Relaxed surfaces of IrCr3Cd2S8 (Pmma)

Miller indices refer to the conventional cell with roughly a = 7.3 Å, b = 7.3 Å, c = 10.3 Å. A slab's termination, or an adsorbate's site, needn't be the most stable one. Unless it was free, the lattice is the bulk crystal's, which may come from another functional.

A (110) slab (16 Cd, 24 Cr, 8 Ir and 64 S atoms), relaxed in RPBE with the first 52 atoms held:
112
Lattice="10.4173 0 0 0 20.7996 0 0 0 24.7967" pbc="T T F"
S 10.303 2.759 10.927
S 8.033 5.04 10.931
S 5.09 8.001 10.923
S 2.866 10.232 10.889
S 10.303 13.159 10.927
S 8.033 15.44 10.931
S 5.09 18.401 10.923
S 2.866 20.632 10.889
Ir 5.265 0 11.096
Cr 7.869 2.602 11.096
Cr 0.057 5.2 11.096
Cr 2.661 7.798 11.096
Ir 5.265 10.4 11.096
Cr 7.869 13.002 11.096
Cr 0.057 15.6 11.096
Cr 2.661 18.197 11.096
S 7.665 0.168 11.303
S 5.44 2.399 11.27
S 2.498 5.36 11.261
S 0.228 7.641 11.266
S 7.665 10.568 11.303
S 5.44 12.798 11.27
S 2.498 15.76 11.261
S 0.228 18.041 11.266
Cd 1.373 1.298 12.398
Cd 6.582 6.547 12.398
Cd 1.373 11.698 12.398
Cd 6.582 16.947 12.398
S 5.498 0.168 13.494
S 7.723 2.399 13.527
S 0.248 5.36 13.535
S 2.518 7.641 13.531
S 5.498 10.568 13.494
S 7.723 12.798 13.527
S 0.248 15.76 13.535
S 2.518 18.041 13.531
Ir 7.898 0 13.7
Cr 5.294 2.602 13.7
Cr 2.689 5.2 13.7
Cr 0.085 7.798 13.701
Ir 7.898 10.4 13.7
Cr 5.294 13.002 13.7
Cr 2.689 15.6 13.7
Cr 0.085 18.197 13.701
S 2.861 2.759 13.87
S 5.13 5.04 13.866
S 8.073 8.001 13.874
S 10.298 10.232 13.907
S 2.861 13.159 13.87
S 5.13 15.44 13.866
S 8.073 18.401 13.874
S 10.298 20.632 13.907
Cd 1.257 6.607 7.904
Cd 1.257 17.007 7.904
S 7.664 7.562 8.228
S 7.664 17.962 8.228
S 0.257 0.193 8.273
S 2.368 2.378 8.283
S 5.425 5.458 8.255
S 0.257 10.593 8.273
S 2.368 12.778 8.283
S 5.425 15.858 8.255
S 10.136 4.912 8.506
S 10.136 15.312 8.506
Ir 2.619 0.069 8.637
Cr 10.398 2.493 8.641
Cr 7.725 5.176 8.645
Cr 5.368 7.845 8.634
S 2.949 8.13 8.586
Ir 2.619 10.469 8.637
Cr 10.398 12.892 8.641
Cr 7.725 15.576 8.645
Cr 5.368 18.244 8.634
S 2.949 18.53 8.586
S 7.968 2.736 8.66
S 5.067 10.303 8.66
S 7.968 13.136 8.66
S 5.067 20.703 8.66
Cd 3.984 3.842 9.602
Cd 9.109 9.106 9.646
Cd 3.984 14.242 9.602
Cd 9.109 19.506 9.646
Cd 9.23 3.912 15.169
Cd 3.991 9.07 15.182
Cd 9.23 14.312 15.169
Cd 3.991 19.47 15.182
S 2.835 5.086 16.137
S 10.389 7.965 16.125
S 8.249 10.146 16.125
S 2.835 15.485 16.137
S 10.389 18.365 16.125
S 8.249 20.546 16.125
Ir 0.179 0.008 16.154
Cr 2.602 2.654 16.16
Cr 5.27 5.337 16.153
Cr 7.947 7.695 16.16
Ir 0.179 10.408 16.154
Cr 2.602 13.053 16.16
Cr 5.27 15.737 16.153
Cr 7.947 18.095 16.16
S 5.027 2.928 16.292
S 5.027 13.328 16.292
S 2.496 0.265 16.499
S 7.665 5.392 16.543
S 2.496 10.664 16.499
S 7.665 15.792 16.543
S 0.298 2.356 16.559
S 5.567 7.636 16.575
S 0.298 12.756 16.559
S 5.567 18.036 16.575
Cd 6.811 1.487 16.927
Cd 6.811 11.887 16.927

A (110) slab with H added as an adsorbate (16 Cd, 24 Cr, 1 H, 8 Ir and 64 S atoms, net moment 0.7 μB), relaxed in RPBE with the first 82 atoms held:
113
Lattice="10.4173 0 0 0 20.7996 0 0 0 24.7967" pbc="T T F"
Cd 6.811 1.487 6.62
Cd 6.811 11.887 6.62
S 2.496 0.265 7.047
S 0.298 2.356 6.988
S 7.665 5.392 7.003
S 5.567 7.636 6.972
S 2.496 10.664 7.047
S 0.298 12.756 6.988
S 7.665 15.792 7.003
S 5.567 18.036 6.972
S 5.027 2.928 7.255
S 5.027 13.328 7.255
Ir 0.179 0.008 7.392
Cr 2.602 2.654 7.386
S 2.835 5.086 7.409
Cr 5.27 5.337 7.394
Cr 7.947 7.695 7.386
S 10.389 7.965 7.421
S 8.249 10.146 7.421
Ir 0.179 10.408 7.392
Cr 2.602 13.053 7.386
S 2.835 15.485 7.409
Cr 5.27 15.737 7.394
Cr 7.947 18.095 7.386
S 10.389 18.365 7.421
S 8.249 20.546 7.421
Cd 9.23 3.912 8.378
Cd 3.991 9.07 8.365
Cd 9.23 14.312 8.378
Cd 3.991 19.47 8.365
S 10.298 10.232 9.639
S 10.298 20.632 9.639
S 2.861 2.759 9.677
S 5.13 5.04 9.681
S 8.073 8.001 9.673
S 2.861 13.159 9.677
S 5.13 15.44 9.681
S 8.073 18.401 9.673
Ir 7.898 0 9.846
Cr 5.294 2.602 9.846
Cr 2.689 5.2 9.846
Cr 0.085 7.798 9.846
Ir 7.898 10.4 9.846
Cr 5.294 13.002 9.846
Cr 2.689 15.6 9.846
Cr 0.085 18.197 9.846
S 7.723 2.399 10.02
S 0.248 5.36 10.011
S 2.518 7.641 10.016
S 7.723 12.798 10.02
S 0.248 15.76 10.011
S 2.518 18.041 10.016
S 5.498 0.168 10.053
S 5.498 10.568 10.053
Cd 1.373 1.298 11.148
Cd 6.582 6.547 11.148
Cd 1.373 11.698 11.148
Cd 6.582 16.947 11.148
S 7.665 0.168 12.244
S 7.665 10.568 12.244
S 5.44 2.399 12.277
S 2.498 5.36 12.285
S 0.228 7.641 12.281
S 5.44 12.798 12.277
S 2.498 15.76 12.285
S 0.228 18.041 12.281
Ir 5.265 0 12.45
Cr 7.869 2.602 12.45
Cr 0.057 5.2 12.45
Cr 2.661 7.798 12.451
Ir 5.265 10.4 12.45
Cr 7.869 13.002 12.45
Cr 0.057 15.6 12.45
Cr 2.661 18.197 12.451
S 10.303 2.759 12.62
S 8.033 5.04 12.616
S 5.09 8.001 12.624
S 10.303 13.159 12.62
S 8.033 15.44 12.616
S 5.09 18.401 12.624
S 2.866 10.232 12.657
S 2.866 20.632 12.657
Cd 3.978 3.845 13.939
Cd 9.15 9.124 13.921
Cd 3.941 14.198 13.938
Cd 9.106 19.496 13.907
Ir 2.62 0.062 14.91
Cr 10.398 2.494 14.905
S 7.973 2.741 14.886
Cr 7.741 5.184 14.903
Cr 5.372 7.837 14.912
S 5.079 10.309 14.867
Cr 0.026 12.819 14.901
S 7.974 13.116 14.88
Cr 7.714 15.54 14.897
Cr 5.371 18.226 14.907
S 5.066 20.691 14.886
S 10.166 4.916 15.03
S 2.958 8.125 14.977
S 10.136 15.276 15.041
S 2.944 18.515 14.959
Ir 2.696 10.479 15.179
S 0.256 0.189 15.272
S 2.371 2.37 15.262
S 5.439 5.454 15.281
S 7.675 7.566 15.311
S 5.422 15.834 15.262
S 7.664 17.934 15.317
S 0.278 10.577 15.39
S 2.368 12.81 15.376
Cd 1.246 16.987 15.63
Cd 1.355 6.533 15.719
H 2.793 10.467 16.762

A (110) slab with H added as an adsorbate (16 Cd, 24 Cr, 1 H, 8 Ir and 64 S atoms), relaxed in RPBE with the first 82 atoms held:
113
Lattice="10.4173 0 0 0 20.7996 0 0 0 24.7967" pbc="T T F"
Cd 1.257 6.607 6.654
Cd 1.257 17.007 6.654
S 0.257 0.193 7.023
S 2.368 2.378 7.033
S 5.425 5.458 7.005
S 7.664 7.562 6.978
S 0.257 10.593 7.023
S 2.368 12.778 7.033
S 5.425 15.858 7.005
S 7.664 17.962 6.978
S 10.136 4.912 7.256
S 2.949 8.13 7.336
S 10.136 15.312 7.256
S 2.949 18.53 7.336
Ir 2.619 0.069 7.387
Cr 10.398 2.493 7.391
S 7.968 2.736 7.41
Cr 7.725 5.176 7.395
Cr 5.368 7.845 7.384
S 5.067 10.303 7.41
Ir 2.619 10.469 7.387
Cr 10.398 12.892 7.391
S 7.968 13.136 7.41
Cr 7.725 15.576 7.395
Cr 5.368 18.244 7.384
S 5.067 20.703 7.41
Cd 3.984 3.842 8.352
Cd 9.109 9.106 8.396
Cd 3.984 14.242 8.352
Cd 9.109 19.506 8.396
S 2.866 10.232 9.639
S 2.866 20.632 9.639
S 10.303 2.759 9.677
S 8.033 5.04 9.681
S 5.09 8.001 9.673
S 10.303 13.159 9.677
S 8.033 15.44 9.681
S 5.09 18.401 9.673
Ir 5.265 0 9.846
Cr 7.869 2.602 9.846
Cr 0.057 5.2 9.846
Cr 2.661 7.798 9.846
Ir 5.265 10.4 9.846
Cr 7.869 13.002 9.846
Cr 0.057 15.6 9.846
Cr 2.661 18.197 9.846
S 5.44 2.399 10.02
S 2.498 5.36 10.011
S 0.228 7.641 10.016
S 5.44 12.798 10.02
S 2.498 15.76 10.011
S 0.228 18.041 10.016
S 7.665 0.168 10.053
S 7.665 10.568 10.053
Cd 1.373 1.298 11.148
Cd 6.582 6.547 11.148
Cd 1.373 11.698 11.148
Cd 6.582 16.947 11.148
S 5.498 0.168 12.244
S 5.498 10.568 12.244
S 7.723 2.399 12.277
S 0.248 5.36 12.285
S 2.518 7.641 12.281
S 7.723 12.798 12.277
S 0.248 15.76 12.285
S 2.518 18.041 12.281
Ir 7.898 0 12.45
Cr 5.294 2.602 12.45
Cr 2.689 5.2 12.45
Cr 0.085 7.798 12.451
Ir 7.898 10.4 12.45
Cr 5.294 13.002 12.45
Cr 2.689 15.6 12.45
Cr 0.085 18.197 12.451
S 2.861 2.759 12.62
S 5.13 5.04 12.616
S 8.073 8.001 12.624
S 2.861 13.159 12.62
S 5.13 15.44 12.616
S 8.073 18.401 12.624
S 10.298 10.232 12.657
S 10.298 20.632 12.657
Cd 9.266 3.838 13.937
Cd 3.997 9.063 13.922
Cd 9.236 14.304 13.907
Cd 3.937 19.529 13.927
Cr 2.563 2.615 14.911
S 2.844 5.075 14.883
Cr 5.274 5.326 14.898
Cr 7.948 7.664 14.899
S 10.393 7.963 14.879
S 8.247 10.14 14.881
Ir 0.187 10.399 14.903
Cr 2.6 13.054 14.908
S 2.833 15.485 14.891
Cr 5.268 15.77 14.891
Cr 7.943 18.067 14.892
S 10.368 18.33 14.91
S 8.239 20.515 14.877
S 5.01 2.895 15.029
S 5.028 13.341 15.04
S 2.502 10.663 15.244
Ir 0.151 20.739 15.154
S 7.677 5.379 15.263
S 5.571 7.622 15.319
S 0.299 12.75 15.311
S 7.652 15.77 15.289
S 5.55 18.05 15.298
S 2.504 0.274 15.358
S 0.304 2.332 15.408
Cd 6.662 1.316 15.71
Cd 6.821 11.902 15.66
H 0.134 20.628 16.739

A (110) slab with H added as an adsorbate (16 Cd, 24 Cr, 1 H, 8 Ir and 64 S atoms), relaxed in RPBE with the first 82 atoms held:
113
Lattice="10.4173 0 0 0 20.7996 0 0 0 24.7967" pbc="T T F"
Cd 6.811 1.487 6.62
Cd 6.811 11.887 6.62
S 2.496 0.265 7.047
S 0.298 2.356 6.988
S 7.665 5.392 7.003
S 5.567 7.636 6.972
S 2.496 10.664 7.047
S 0.298 12.756 6.988
S 7.665 15.792 7.003
S 5.567 18.036 6.972
S 5.027 2.928 7.255
S 5.027 13.328 7.255
Ir 0.179 0.008 7.392
Cr 2.602 2.654 7.386
S 2.835 5.086 7.409
Cr 5.27 5.337 7.394
Cr 7.947 7.695 7.386
S 10.389 7.965 7.421
S 8.249 10.146 7.421
Ir 0.179 10.408 7.392
Cr 2.602 13.053 7.386
S 2.835 15.485 7.409
Cr 5.27 15.737 7.394
Cr 7.947 18.095 7.386
S 10.389 18.365 7.421
S 8.249 20.546 7.421
Cd 9.23 3.912 8.378
Cd 3.991 9.07 8.365
Cd 9.23 14.312 8.378
Cd 3.991 19.47 8.365
S 10.298 10.232 9.639
S 10.298 20.632 9.639
S 2.861 2.759 9.677
S 5.13 5.04 9.681
S 8.073 8.001 9.673
S 2.861 13.159 9.677
S 5.13 15.44 9.681
S 8.073 18.401 9.673
Ir 7.898 0 9.846
Cr 5.294 2.602 9.846
Cr 2.689 5.2 9.846
Cr 0.085 7.798 9.846
Ir 7.898 10.4 9.846
Cr 5.294 13.002 9.846
Cr 2.689 15.6 9.846
Cr 0.085 18.197 9.846
S 7.723 2.399 10.02
S 0.248 5.36 10.011
S 2.518 7.641 10.016
S 7.723 12.798 10.02
S 0.248 15.76 10.011
S 2.518 18.041 10.016
S 5.498 0.168 10.053
S 5.498 10.568 10.053
Cd 1.373 1.298 11.148
Cd 6.582 6.547 11.148
Cd 1.373 11.698 11.148
Cd 6.582 16.947 11.148
S 7.665 0.168 12.244
S 7.665 10.568 12.244
S 5.44 2.399 12.277
S 2.498 5.36 12.285
S 0.228 7.641 12.281
S 5.44 12.798 12.277
S 2.498 15.76 12.285
S 0.228 18.041 12.281
Ir 5.265 0 12.45
Cr 7.869 2.602 12.45
Cr 0.057 5.2 12.45
Cr 2.661 7.798 12.451
Ir 5.265 10.4 12.45
Cr 7.869 13.002 12.45
Cr 0.057 15.6 12.45
Cr 2.661 18.197 12.451
S 10.303 2.759 12.62
S 8.033 5.04 12.616
S 5.09 8.001 12.624
S 10.303 13.159 12.62
S 8.033 15.44 12.616
S 5.09 18.401 12.624
S 2.866 10.232 12.657
S 2.866 20.632 12.657
Cd 4.133 4.053 13.844
Cd 9.072 9.161 13.794
Cd 9.072 19.541 13.819
Cd 3.96 14.259 14.012
Cr 10.322 2.545 14.931
S 7.98 2.738 14.905
Cr 7.843 5.168 14.909
Cr 5.325 7.842 14.94
S 2.804 8.003 14.942
S 5.062 10.269 14.886
Ir 2.641 10.391 14.904
Cr 0.004 12.909 14.918
S 8.004 13.118 14.895
Cr 7.846 15.522 14.903
Cr 5.343 18.187 14.93
S 5.061 20.63 14.897
Ir 2.638 20.762 14.922
S 10.273 5.019 14.988
S 10.277 15.374 14.968
S 2.776 18.418 14.963
S 2.457 2.36 15.093
S 0.289 0.142 15.325
S 0.291 10.469 15.326
S 2.383 12.714 15.277
S 5.516 15.83 15.287
S 5.522 5.451 15.374
S 7.779 7.553 15.36
S 7.801 17.931 15.378
Cd 0.343 7.495 15.716
Cd 0.329 17.796 15.713
H 2.808 2.631 16.377

A (110) slab with H added as an adsorbate (16 Cd, 24 Cr, 1 H, 8 Ir and 64 S atoms), relaxed in RPBE with the first 82 atoms held:
113
Lattice="10.4173 0 0 0 20.7996 0 0 0 24.7967" pbc="T T F"
Cd 1.257 6.607 6.654
Cd 1.257 17.007 6.654
S 0.257 0.193 7.023
S 2.368 2.378 7.033
S 5.425 5.458 7.005
S 7.664 7.562 6.978
S 0.257 10.593 7.023
S 2.368 12.778 7.033
S 5.425 15.858 7.005
S 7.664 17.962 6.978
S 10.136 4.912 7.256
S 2.949 8.13 7.336
S 10.136 15.312 7.256
S 2.949 18.53 7.336
Ir 2.619 0.069 7.387
Cr 10.398 2.493 7.391
S 7.968 2.736 7.41
Cr 7.725 5.176 7.395
Cr 5.368 7.845 7.384
S 5.067 10.303 7.41
Ir 2.619 10.469 7.387
Cr 10.398 12.892 7.391
S 7.968 13.136 7.41
Cr 7.725 15.576 7.395
Cr 5.368 18.244 7.384
S 5.067 20.703 7.41
Cd 3.984 3.842 8.352
Cd 9.109 9.106 8.396
Cd 3.984 14.242 8.352
Cd 9.109 19.506 8.396
S 2.866 10.232 9.639
S 2.866 20.632 9.639
S 10.303 2.759 9.677
S 8.033 5.04 9.681
S 5.09 8.001 9.673
S 10.303 13.159 9.677
S 8.033 15.44 9.681
S 5.09 18.401 9.673
Ir 5.265 0 9.846
Cr 7.869 2.602 9.846
Cr 0.057 5.2 9.846
Cr 2.661 7.798 9.846
Ir 5.265 10.4 9.846
Cr 7.869 13.002 9.846
Cr 0.057 15.6 9.846
Cr 2.661 18.197 9.846
S 5.44 2.399 10.02
S 2.498 5.36 10.011
S 0.228 7.641 10.016
S 5.44 12.798 10.02
S 2.498 15.76 10.011
S 0.228 18.041 10.016
S 7.665 0.168 10.053
S 7.665 10.568 10.053
Cd 1.373 1.298 11.148
Cd 6.582 6.547 11.148
Cd 1.373 11.698 11.148
Cd 6.582 16.947 11.148
S 5.498 0.168 12.244
S 5.498 10.568 12.244
S 7.723 2.399 12.277
S 0.248 5.36 12.285
S 2.518 7.641 12.281
S 7.723 12.798 12.277
S 0.248 15.76 12.285
S 2.518 18.041 12.281
Ir 7.898 0 12.45
Cr 5.294 2.602 12.45
Cr 2.689 5.2 12.45
Cr 0.085 7.798 12.451
Ir 7.898 10.4 12.45
Cr 5.294 13.002 12.45
Cr 2.689 15.6 12.45
Cr 0.085 18.197 12.451
S 2.861 2.759 12.62
S 5.13 5.04 12.616
S 8.073 8.001 12.624
S 2.861 13.159 12.62
S 5.13 15.44 12.616
S 8.073 18.401 12.624
S 10.298 10.232 12.657
S 10.298 20.632 12.657
Cd 9.263 3.888 13.827
Cd 9.284 14.328 13.82
Cd 4.052 19.431 13.946
Cd 4.025 9.13 13.957
Cr 2.552 2.496 14.941
S 2.854 5.063 14.942
Cr 5.374 5.325 14.902
Cr 7.954 7.778 14.922
S 10.384 7.956 14.883
S 8.17 10.273 14.889
Ir 0.14 10.389 14.901
Cr 2.652 13.025 14.928
S 2.844 15.44 14.901
Cr 5.248 15.612 14.903
Cr 7.922 18.088 14.923
S 10.358 18.341 14.878
S 8.15 20.617 14.885
Ir 0.105 20.757 14.91
S 5.081 2.858 14.994
S 5.137 13.181 14.975
S 2.447 0.192 15.226
S 7.704 5.38 15.269
S 5.579 7.615 15.328
S 2.469 10.64 15.274
S 0.209 12.715 15.347
S 7.662 15.677 15.325
S 5.557 17.938 15.33
S 0.17 2.302 15.381
H 1.998 6.022 15.401
Cd 7.425 2.141 15.728
Cd 7.564 12.691 15.736
